Relaxed crystal structures

SiC (P6cc), relaxed in r2SCAN:
{"group": "P6cc", "cell": {"a": 8.365, "c": 5.053}, "sites": [["Si", "12d", 0.4527, 0.1206, 0], ["C", "12d", 0.4472, 0.1242, 0.3725]]}

SiC3 (P63mc), relaxed in r2SCAN:
{"group": "P6_3mc", "cell": {"a": 3.182, "c": 10.105}, "sites": [["Si", "2b", "1/3", "2/3", 0], ["C", "2b", "1/3", "2/3", 0.1762], ["C", "2b", "1/3", "2/3", 0.296], ["C", "2b", "1/3", "2/3", 0.438]]}

Si2C (Pna21), relaxed in r2SCAN:
{"group": "Pna2_1", "cell": {"a": 5.314, "b": 5.416, "c": 5.441}, "sites": [["C", "4a", 0.0715, 0.1228, 0], ["Si", "4a", 0.4179, 0.0716, 0.9408], ["Si", "4a", 0.048, 0.1595, 0.3418]]}

Si2C (P21), relaxed in r2SCAN:
{"group": "P2_1", "cell": {"a": 5.25, "b": 5.415, "c": 5.612, "beta": 95.72}, "sites": [["C", "2a", 0.1377, 0, 0.0715], ["C", "2a", 0.3862, 0.0741, 0.5836], ["Si", "2a", 0.1263, 0.9036, 0.3959], ["Si", "2a", 0.4395, 0.9999, 0.9188], ["Si", "2a", 0.1389, 0.3457, 0.0919], ["Si", "2a", 0.2954, 0.416, 0.4899]]}

Si2C5 (Pna21), relaxed in r2SCAN:
{"group": "Pna2_1", "cell": {"a": 8.106, "b": 6.633, "c": 8.476}, "sites": [["Si", "4a", 0.0218, 0.0949, 0], ["Si", "4a", 0.3478, 0.0624, 0.7319], ["C", "4a", 0.231, 0.1354, 0.9257], ["C", "4a", 0.8766, 0.283, 0.9267], ["C", "4a", 0.0354, 0.1275, 0.2146], ["C", "4a", 0.9616, 0.8746, 0.8769], ["C", "4a", 0.0785, 0.3029, 0.2991]]}

Si2C5 (Pna21), relaxed in PBEsol:
{"group": "Pna2_1", "cell": {"a": 8.08, "b": 6.462, "c": 8.477}, "sites": [["Si", "4a", 0.0102, 0.0836, 0], ["Si", "4a", 0.3328, 0.0776, 0.7223], ["C", "4a", 0.2178, 0.1383, 0.9219], ["C", "4a", 0.8617, 0.2721, 0.923], ["C", "4a", 0.0322, 0.1336, 0.2118], ["C", "4a", 0.9571, 0.8582, 0.8744], ["C", "4a", 0.0846, 0.3177, 0.2879]]}

Si3C4 (Pna21), relaxed in r2SCAN:
{"group": "Pna2_1", "cell": {"a": 7.747, "b": 8.125, "c": 6.746}, "sites": [["Si", "4a", 0.1314, 0.1017, 0], ["Si", "4a", 0.5196, 0.069, 0.7131], ["Si", "4a", -0.0184, 0.3242, 0.3948], ["C", "4a", 0.3488, 0.1497, 0.8984], ["C", "4a", 0.9926, 0.263, 0.896], ["C", "4a", 0.0721, 0.1418, 0.2648], ["C", "4a", 1.0506, 0.9028, 0.8977]]}

Si2C5 (Pna21), relaxed in r2SCAN:
{"group": "Pna2_1", "cell": {"a": 7.224, "b": 5.752, "c": 8.286}, "sites": [["Si", "4a", 0.961, 0.9811, 0], ["Si", "4a", 0.3044, 0.1894, 0.6681], ["C", "4a", 0.1629, 0.1626, 0.8975], ["C", "4a", 0.7823, 0.1769, 0.8912], ["C", "4a", 0.0041, 0.2012, 0.1662], ["C", "4a", 0.9626, 0.7617, 0.8271], ["C", "4a", 0.0731, 0.4146, 0.2164]]}
